Relaxed point defects in ZrO2 (Pca21)

Each is one defect in a periodic cell, named by the atoms that it adds and removes. Nearby atoms may have rearranged, and its site needn't be the most stable one. Unless it was free, the lattice is the bulk crystal's, which may come from another functional.

Cr in place of one Zr atom (CrO64Zr31, charge +1, atomic moments summing to 0.9 μB), loosely relaxed in HSE06:
96
Lattice="10.5737 0 0 5.2868 -10.1458 0 5.2868 0 -10.1966" pbc="T T T"
Zr 16.02 -8.942 -10.174
Zr 10.753 -3.908 -10.194
Zr 16.007 -3.858 -10.191
Zr 8.088 -1.213 -10.15
Cr 11.021 -8.83 -10.063
Zr 13.415 -6.217 -10.147
Zr 18.559 -6.247 -10.104
O 20.086 -9.919 -9.072
O 14.712 -9.976 -8.917
O 12.029 -5.237 -8.886
O 17.298 -5.207 -8.892
O 9.38 -4.886 -8.911
O 14.666 -4.887 -8.905
O 6.789 -0.113 -8.914
O 12.07 -0.132 -8.904
O 11.313 -7.952 -8.445
O 16.63 -7.881 -8.424
O 13.974 -7.264 -8.368
O 8.67 -7.23 -8.372
O 6.055 -2.81 -8.428
O 11.328 -2.839 -8.438
O 8.686 -2.188 -8.388
O 13.974 -2.168 -8.392
Zr 18.39 -8.928 -7.663
Zr 5.15 -1.112 -7.724
Zr 13.113 -8.952 -7.628
Zr 10.42 -6.224 -7.612
Zr 15.709 -6.247 -7.605
Zr 7.783 -3.849 -7.616
Zr 13.068 -3.841 -7.623
Zr 10.463 -1.177 -7.635
O 14.462 -9.953 -6.379
O 9.165 -9.947 -6.42
O 6.492 -5.214 -6.358
O 9.141 -4.9 -6.367
O 14.413 -4.888 -6.359
O 6.523 -0.159 -6.386
O 11.774 -5.214 -6.341
O 11.811 -0.158 -6.347
O 7.219 -7.925 -5.858
O 12.491 -7.912 -5.873
O 12.49 -2.834 -5.855
O 4.567 -2.17 -5.873
O 9.862 -2.204 -5.876
O 9.857 -7.278 -5.849
O 15.15 -7.264 -5.816
O 7.215 -2.849 -5.847
Zr 10.743 -8.967 -5.105
Zr 16.042 -8.951 -5.085
Zr 8.102 -6.264 -5.094
Zr 13.371 -6.25 -5.084
Zr 10.737 -3.85 -5.054
Zr 5.443 -3.821 -5.116
Zr 8.115 -1.169 -5.107
Zr 13.398 -1.167 -5.106
O 14.665 -9.963 -3.862
O 9.358 -9.96 -3.829
O 6.716 -5.24 -3.819
O 12.03 -5.243 -3.793
O 9.374 -4.922 -3.818
O 14.66 -4.864 -3.831
O 6.718 -0.187 -3.833
O 12.018 -0.181 -3.757
O 8.685 -2.25 -3.364
O 6.023 -7.92 -3.271
O 11.286 -7.923 -3.326
O 8.624 -7.283 -3.266
O 13.978 -7.277 -3.27
O 6.014 -2.868 -3.295
O 11.307 -2.871 -3.27
O 3.367 -2.228 -3.332
Zr 5.158 -6.198 -2.669
Zr 13.03 -8.968 -2.57
Zr 7.784 -3.867 -2.557
Zr 7.745 -8.964 -2.517
Zr 10.403 -6.264 -2.543
Zr 13.049 -3.883 -2.53
Zr 5.096 -1.199 -2.548
Zr 10.366 -1.151 -2.506
O 8.894 -0.05 -1.451
O 9.036 -10.041 -1.269
O 3.853 -5.131 -1.256
O 9.121 -4.9 -1.262
O 6.363 -0.144 -1.255
O 6.475 -5.355 -1.243
O 11.748 -5.234 -1.24
O 1.016 0.001 -1.157
O 12.542 -7.921 -0.755
O 9.825 -7.301 -0.762
O 7.198 -2.893 -0.773
O 1.912 -2.843 -0.771
O 4.525 -2.298 -0.788
O 9.837 -2.238 -0.76
O 7.24 -8.026 -0.549
O 4.706 -7.809 -0.539
Zr 8.079 -1.186 -0.009

Cr in place of one Zr atom (CrO64Zr31, atomic moments summing to 1.8 μB), loosely relaxed in HSE06:
96
Lattice="10.5737 0 0 5.2868 -10.1458 0 5.2868 0 -10.1966" pbc="T T T"
Zr 16.009 -8.945 -10.183
Zr 13.389 -6.238 -10.167
Zr 10.748 -3.883 -10.186
Zr 16.029 -3.878 -10.191
Zr 8.066 -1.188 -10.161
Cr 10.942 -8.808 -10.08
Zr 18.658 -6.306 -10.139
O 20.023 -9.888 -9.041
O 14.682 -9.972 -8.917
O 12.04 -5.23 -8.889
O 17.328 -5.237 -8.909
O 9.4 -4.89 -8.899
O 14.681 -4.883 -8.897
O 12.037 -0.154 -8.911
O 6.751 -0.1 -8.923
O 11.315 -7.933 -8.47
O 16.614 -7.911 -8.41
O 13.966 -7.272 -8.386
O 6.048 -2.821 -8.422
O 11.326 -2.845 -8.412
O 8.671 -2.194 -8.395
O 13.965 -2.164 -8.382
O 8.663 -7.235 -8.345
Zr 18.385 -8.948 -7.671
Zr 5.137 -1.117 -7.719
Zr 13.093 -8.952 -7.635
Zr 15.715 -6.255 -7.624
Zr 10.427 -6.233 -7.618
Zr 7.779 -3.87 -7.63
Zr 13.076 -3.852 -7.622
Zr 10.442 -1.181 -7.643
O 9.161 -9.958 -6.408
O 14.447 -9.967 -6.383
O 6.49 -5.231 -6.358
O 9.138 -4.904 -6.361
O 6.512 -0.164 -6.385
O 11.809 -0.175 -6.355
O 11.781 -5.223 -6.347
O 14.42 -4.897 -6.347
O 7.225 -7.937 -5.858
O 12.495 -7.917 -5.873
O 4.577 -2.19 -5.866
O 9.865 -2.21 -5.871
O 9.867 -7.28 -5.844
O 15.146 -7.287 -5.841
O 7.22 -2.868 -5.84
O 12.502 -2.85 -5.841
Zr 10.745 -8.966 -5.098
Zr 16.046 -8.964 -5.097
Zr 8.098 -6.271 -5.086
Zr 13.392 -6.261 -5.074
Zr 5.446 -3.855 -5.09
Zr 10.744 -3.862 -5.06
Zr 8.112 -1.187 -5.102
Zr 13.405 -1.178 -5.097
O 14.672 -9.972 -3.858
O 9.372 -9.973 -3.828
O 6.731 -5.254 -3.802
O 12.035 -5.248 -3.802
O 9.383 -4.919 -3.813
O 14.682 -4.91 -3.796
O 6.728 -0.187 -3.828
O 12.024 -0.191 -3.762
O 6.022 -7.925 -3.321
O 11.29 -7.929 -3.319
O 8.638 -7.288 -3.276
O 13.963 -7.289 -3.266
O 6.016 -2.863 -3.293
O 11.303 -2.875 -3.273
O 3.375 -2.238 -3.325
O 8.68 -2.244 -3.346
Zr 13.04 -8.975 -2.556
Zr 7.725 -8.945 -2.504
Zr 5.156 -6.274 -2.547
Zr 10.412 -6.266 -2.541
Zr 7.775 -3.878 -2.547
Zr 13.058 -3.897 -2.53
Zr 5.098 -1.199 -2.545
Zr 10.385 -1.158 -2.502
O 8.931 -0.024 -1.425
O 9.046 -10.016 -1.267
O 11.768 -5.245 -1.254
O 9.126 -4.903 -1.258
O 6.38 -0.148 -1.262
O 6.483 -5.266 -1.246
O 3.848 -5.035 -1.242
O 1.033 -0.003 -1.165
O 9.835 -7.293 -0.757
O 7.2 -2.862 -0.765
O 1.914 -2.833 -0.775
O 4.533 -2.256 -0.767
O 7.2 -7.925 -0.684
O 12.506 -7.939 -0.749
O 4.671 -7.542 -0.652
O 9.847 -2.239 -0.744
Zr 8.089 -1.177 -0.004

Cr in place of one Zr atom (CrO64Zr31, charge -1, atomic moments summing to 2.7 μB), loosely relaxed in HSE06:
96
Lattice="10.5737 0 0 5.2868 -10.1458 0 5.2868 0 -10.1966" pbc="T T T"
Zr 13.379 -6.251 -10.183
Zr 18.725 -6.318 -10.178
Cr 10.949 -8.86 -10.003
O 19.994 -9.91 -9.002
O 14.659 -9.961 -8.928
O 12.031 -5.225 -8.903
O 17.319 -5.244 -8.912
O 9.391 -4.875 -8.899
O 14.671 -4.881 -8.906
O 12.023 -0.165 -8.931
O 6.735 -0.091 -8.935
O 16.594 -7.933 -8.393
O 13.955 -7.261 -8.379
O 6.031 -2.83 -8.416
O 11.314 -2.849 -8.404
O 8.648 -2.182 -8.396
O 13.951 -2.17 -8.374
O 11.303 -7.905 -8.347
O 8.649 -7.236 -8.339
Zr 18.374 -8.957 -7.681
Zr 10.418 -1.177 -7.661
Zr 5.13 -1.13 -7.705
Zr 13.073 -8.933 -7.629
Zr 10.417 -6.23 -7.618
Zr 15.718 -6.25 -7.641
Zr 7.77 -3.874 -7.645
Zr 13.069 -3.863 -7.63
O 9.158 -9.956 -6.399
O 14.444 -9.966 -6.387
O 6.49 -5.238 -6.359
O 11.784 -5.227 -6.354
O 9.128 -4.892 -6.352
O 14.428 -4.891 -6.355
O 6.509 -0.168 -6.385
O 11.806 -0.178 -6.386
O 7.231 -7.942 -5.853
O 4.58 -2.192 -5.855
O 9.866 -2.207 -5.874
O 12.516 -7.936 -5.82
O 9.872 -7.265 -5.808
O 15.154 -7.281 -5.847
O 7.214 -2.867 -5.843
O 12.505 -2.859 -5.836
Zr 10.748 -8.959 -5.097
Zr 16.047 -8.968 -5.114
Zr 8.096 -6.27 -5.075
Zr 13.406 -6.253 -5.075
Zr 5.449 -3.874 -5.08
Zr 10.742 -3.866 -5.068
Zr 8.113 -1.189 -5.105
Zr 13.403 -1.18 -5.108
O 14.672 -9.971 -3.86
O 9.369 -9.973 -3.833
O 12.028 -5.251 -3.813
O 6.745 -5.24 -3.808
O 9.388 -4.918 -3.811
O 14.678 -4.919 -3.794
O 6.73 -0.189 -3.829
O 12.019 -0.18 -3.826
O 8.67 -2.247 -3.354
O 6.011 -7.936 -3.319
O 11.278 -7.949 -3.293
O 8.628 -7.285 -3.256
O 13.937 -7.287 -3.276
O 6.01 -2.864 -3.288
O 11.299 -2.875 -3.279
O 3.369 -2.222 -3.313
Zr 7.712 -8.972 -2.507
Zr 13.051 -8.982 -2.546
Zr 5.123 -6.32 -2.476
Zr 10.409 -6.273 -2.54
Zr 7.778 -3.882 -2.547
Zr 13.059 -3.896 -2.539
Zr 5.108 -1.188 -2.55
Zr 10.406 -1.156 -2.51
O 14.265 -10.145 -1.41
O 9.101 -9.98 -1.275
O 6.498 -5.25 -1.253
O 11.782 -5.258 -1.272
O 9.134 -4.905 -1.264
O 1.162 -0.152 -1.262
O 6.415 -0.163 -1.272
O 3.854 -4.933 -1.248
O 1.93 -2.867 -0.756
O 7.203 -2.858 -0.759
O 4.546 -2.216 -0.752
O 12.496 -7.953 -0.739
O 7.201 -7.945 -0.677
O 4.601 -7.356 -0.688
O 9.847 -7.277 -0.735
O 9.853 -2.248 -0.743
Zr 10.73 -8.953 -0.001
Zr 5.456 -3.876 0
Zr 10.756 -3.896 -0.001
Zr 2.769 -1.168 -0.01
Zr 8.107 -1.172 -0.013

Cr in place of one Zr atom (CrO64Zr31, charge -2, atomic moments summing to 3.5 μB), loosely relaxed in HSE06:
96
Lattice="10.5737 0 0 5.2868 -10.1458 0 5.2868 0 -10.1966" pbc="T T T"
Zr 18.703 -6.292 -10.194
Zr 16.033 -3.9 -10.189
Cr 10.806 -8.83 -10.06
O 19.892 -9.935 -8.964
O 14.635 -9.971 -8.938
O 12.005 -5.251 -8.909
O 17.286 -5.256 -8.905
O 9.355 -4.868 -8.915
O 14.649 -4.887 -8.908
O 11.98 -0.188 -8.945
O 6.706 -0.144 -8.929
O 16.577 -7.951 -8.385
O 13.941 -7.273 -8.391
O 6.004 -2.852 -8.39
O 11.294 -2.874 -8.39
O 8.638 -2.193 -8.369
O 13.938 -2.193 -8.379
O 8.639 -7.237 -8.341
O 11.326 -7.906 -8.037
Zr 18.357 -8.971 -7.698
Zr 10.399 -1.182 -7.673
Zr 5.122 -1.119 -7.716
Zr 13.037 -8.95 -7.635
Zr 15.7 -6.257 -7.649
Zr 10.397 -6.237 -7.597
Zr 7.754 -3.881 -7.649
Zr 13.06 -3.882 -7.643
O 14.45 -9.974 -6.389
O 9.162 -9.946 -6.394
O 6.48 -5.243 -6.361
O 14.424 -4.89 -6.363
O 6.512 -0.198 -6.372
O 11.807 -0.184 -6.412
O 11.788 -5.238 -6.343
O 9.12 -4.883 -6.346
O 7.233 -7.947 -5.854
O 9.873 -2.202 -5.853
O 15.159 -7.267 -5.845
O 7.219 -2.877 -5.829
O 12.506 -2.867 -5.833
O 4.579 -2.191 -5.85
O 12.573 -7.998 -5.695
O 9.873 -7.231 -5.739
Zr 16.044 -8.97 -5.132
Zr 10.759 -8.949 -5.107
Zr 8.083 -6.273 -5.069
Zr 13.402 -6.259 -5.07
Zr 5.446 -3.874 -5.089
Zr 10.741 -3.874 -5.069
Zr 8.11 -1.188 -5.106
Zr 13.406 -1.178 -5.121
O 14.666 -9.965 -3.862
O 12.007 -0.159 -3.881
O 9.371 -9.978 -3.84
O 12.022 -5.251 -3.807
O 6.745 -5.23 -3.812
O 9.383 -4.906 -3.807
O 14.671 -4.914 -3.806
O 6.726 -0.194 -3.823
O 11.264 -7.968 -3.257
O 6.001 -7.94 -3.326
O 8.626 -7.274 -3.251
O 13.927 -7.271 -3.261
O 5.999 -2.864 -3.286
O 11.293 -2.876 -3.272
O 3.359 -2.211 -3.307
O 8.66 -2.24 -3.341
Zr 13.057 -8.979 -2.551
Zr 5.115 -1.179 -2.555
Zr 7.715 -8.98 -2.52
Zr 5.114 -6.311 -2.483
Zr 10.4 -6.277 -2.542
Zr 7.77 -3.88 -2.544
Zr 13.054 -3.886 -2.532
Zr 10.416 -1.155 -2.521
O 14.303 -10.126 -1.4
O 1.346 -0.346 -1.374
O 9.159 -9.94 -1.278
O 11.777 -5.272 -1.27
O 6.486 -5.239 -1.26
O 3.849 -4.885 -1.265
O 9.124 -4.906 -1.267
O 6.451 -0.176 -1.28
O 12.494 -7.97 -0.724
O 7.194 -7.934 -0.749
O 4.534 -7.256 -0.73
O 9.854 -7.262 -0.721
O 1.95 -2.93 -0.698
O 7.201 -2.865 -0.748
O 4.553 -2.198 -0.748
O 9.861 -2.238 -0.738
Zr 10.724 -8.963 -0.012
Zr 8.071 -6.279 -0.004
Zr 5.44 -3.88 -0.003
Zr 2.771 -1.157 -0.024
Zr 8.1 -1.171 -0.014

Cr in place of one Zr atom (CrO64Zr31, charge -4, atomic moments summing to 2.1 μB), loosely relaxed in HSE06:
96
Lattice="10.5737 0 0 5.2868 -10.1458 0 5.2868 0 -10.1966" pbc="T T T"
Zr 16.008 -8.961 -10.192
Zr 13.383 -6.297 -10.164
Zr 18.715 -6.298 -10.186
Zr 10.706 -3.857 -10.178
Zr 16.042 -3.882 -10.181
Zr 13.379 -1.144 -10.192
Cr 11.285 -8.911 -10.031
O 14.645 -9.998 -8.904
O 19.817 -9.996 -8.895
O 12.003 -5.25 -8.922
O 17.294 -5.263 -8.903
O 9.366 -4.897 -8.899
O 14.653 -4.871 -8.9
O 6.63 -0.336 -8.85
O 11.945 -0.202 -8.933
O 16.577 -7.959 -8.363
O 5.983 -2.913 -8.362
O 11.294 -2.89 -8.365
O 8.657 -2.243 -8.392
O 13.927 -2.244 -8.38
O 11.284 -7.913 -8.286
O 8.618 -7.248 -8.34
O 13.953 -7.217 -8.344
Zr 13.019 -8.982 -7.714
Zr 18.366 -8.994 -7.694
Zr 5.087 -1.156 -7.687
Zr 10.384 -1.211 -7.66
Zr 10.402 -6.268 -7.628
Zr 15.703 -6.255 -7.647
Zr 7.745 -3.878 -7.634
Zr 13.056 -3.912 -7.643
O 9.158 -9.961 -6.357
O 14.445 -9.998 -6.387
O 11.774 -5.256 -6.354
O 11.814 -0.215 -6.408
O 6.474 -5.254 -6.333
O 9.118 -4.893 -6.343
O 14.417 -4.901 -6.338
O 6.488 -0.177 -6.348
O 7.239 -7.962 -5.861
O 15.15 -7.299 -5.86
O 4.574 -2.223 -5.85
O 12.504 -7.941 -5.78
O 9.869 -7.269 -5.818
O 7.214 -2.865 -5.828
O 12.493 -2.887 -5.842
O 9.861 -2.219 -5.838
Zr 16.036 -8.996 -5.165
Zr 10.757 -8.953 -5.086
Zr 8.091 -6.279 -5.085
Zr 13.424 -6.295 -5.056
Zr 10.737 -3.887 -5.076
Zr 8.09 -1.176 -5.095
Zr 13.403 -1.216 -5.123
Zr 5.442 -3.889 -5.026
O 14.684 -9.981 -3.856
O 12.005 -0.22 -3.857
O 9.344 -9.993 -3.826
O 12.043 -5.253 -3.809
O 6.806 -5.214 -3.801
O 14.725 -4.985 -3.771
O 9.409 -4.908 -3.8
O 6.741 -0.154 -3.822
O 6.015 -7.948 -3.446
O 3.376 -2.318 -3.405
O 11.277 -7.943 -3.258
O 8.693 -7.302 -3.342
O 13.949 -7.314 -3.268
O 11.279 -2.874 -3.276
O 6.002 -2.838 -3.281
O 8.658 -2.216 -3.319
Zr 7.735 -8.979 -2.597
Zr 13.055 -8.986 -2.528
Zr 10.396 -6.267 -2.523
Zr 7.756 -3.852 -2.518
Zr 13.059 -3.906 -2.525
Zr 5.035 -1.172 -2.484
Zr 10.414 -1.15 -2.503
Zr 5.198 -6.403 -2.4
O 14.296 -10.124 -1.391
O 11.779 -5.263 -1.263
O 6.437 -5.121 -1.267
O 9.111 -4.889 -1.259
O 6.455 -0.167 -1.257
O 1.213 -0.081 -1.291
O 9.18 -9.736 -1.22
O 3.83 -4.849 -1.228
O 7.108 -7.627 -1.109
O 1.901 -2.854 -0.758
O 12.485 -7.956 -0.724
O 4.522 -7.256 -0.725
O 9.874 -7.205 -0.68
O 7.192 -2.832 -0.724
O 4.548 -2.151 -0.71
O 9.858 -2.222 -0.727
Zr 2.797 -1.091 -0.044

Cr in place of one Zr atom (CrO64Zr31, charge -3, atomic moments summing to 2.8 μB), loosely relaxed in HSE06:
96
Lattice="10.5737 0 0 5.2868 -10.1458 0 5.2868 0 -10.1966" pbc="T T T"
Zr 18.701 -6.285 -10.195
Zr 16.042 -3.889 -10.192
Cr 10.805 -8.823 -10.059
O 19.888 -9.931 -8.976
O 14.636 -9.967 -8.938
O 11.999 -5.264 -8.897
O 17.286 -5.257 -8.891
O 9.354 -4.87 -8.92
O 14.648 -4.886 -8.911
O 11.981 -0.192 -8.943
O 6.705 -0.131 -8.926
O 16.575 -7.95 -8.386
O 13.937 -7.271 -8.391
O 6.001 -2.85 -8.39
O 11.29 -2.878 -8.395
O 8.63 -2.186 -8.364
O 13.939 -2.188 -8.391
O 8.641 -7.239 -8.34
O 11.319 -7.912 -8.027
Zr 18.349 -8.969 -7.696
Zr 13.058 -3.873 -7.654
Zr 10.397 -1.184 -7.672
Zr 5.121 -1.114 -7.722
Zr 13.042 -8.946 -7.631
Zr 10.394 -6.231 -7.593
Zr 15.702 -6.246 -7.647
Zr 7.753 -3.878 -7.637
O 14.461 -9.963 -6.391
O 9.169 -9.94 -6.404
O 14.423 -4.888 -6.368
O 6.515 -0.199 -6.37
O 11.813 -0.188 -6.409
O 6.497 -5.275 -6.337
O 11.794 -5.238 -6.335
O 9.127 -4.89 -6.345
O 7.235 -7.95 -5.856
O 15.159 -7.267 -5.851
O 4.574 -2.19 -5.859
O 9.872 -2.205 -5.863
O 7.22 -2.88 -5.829
O 12.505 -2.861 -5.85
O 12.573 -7.996 -5.697
O 9.873 -7.234 -5.731
Zr 10.762 -8.951 -5.098
Zr 16.047 -8.966 -5.134
Zr 8.081 -6.27 -5.058
Zr 13.405 -6.254 -5.072
Zr 5.455 -3.869 -5.091
Zr 10.745 -3.87 -5.065
Zr 8.112 -1.181 -5.113
Zr 13.407 -1.171 -5.124
O 14.656 -9.953 -3.87
O 12.007 -0.157 -3.887
O 9.367 -9.979 -3.85
O 12.009 -5.278 -3.794
O 6.743 -5.23 -3.794
O 9.378 -4.903 -3.808
O 14.665 -4.915 -3.816
O 6.719 -0.204 -3.818
O 8.652 -2.234 -3.351
O 11.261 -7.975 -3.253
O 5.997 -7.936 -3.326
O 13.925 -7.27 -3.262
O 5.996 -2.871 -3.284
O 11.292 -2.876 -3.284
O 3.357 -2.206 -3.31
O 8.624 -7.271 -3.237
Zr 13.053 -8.976 -2.557
Zr 5.11 -1.178 -2.554
Zr 7.707 -8.987 -2.509
Zr 5.113 -6.301 -2.493
Zr 10.4 -6.272 -2.54
Zr 7.774 -3.868 -2.542
Zr 13.045 -3.886 -2.535
Zr 10.417 -1.15 -2.534
O 14.305 -10.121 -1.404
O 1.359 -0.375 -1.371
O 9.172 -9.933 -1.28
O 3.856 -4.892 -1.267
O 9.13 -4.904 -1.27
O 6.459 -0.176 -1.273
O 6.492 -5.254 -1.246
O 11.785 -5.291 -1.25
O 9.851 -2.242 -0.761
O 12.498 -7.973 -0.721
O 7.189 -7.938 -0.74
O 4.529 -7.26 -0.736
O 9.856 -7.263 -0.717
O 1.948 -2.936 -0.701
O 7.199 -2.868 -0.749
O 4.554 -2.201 -0.748
Zr 10.725 -8.965 -0.011
Zr 8.077 -6.272 -0.007
Zr 5.442 -3.882 0
Zr 2.78 -1.16 -0.018
Zr 8.097 -1.168 -0.023
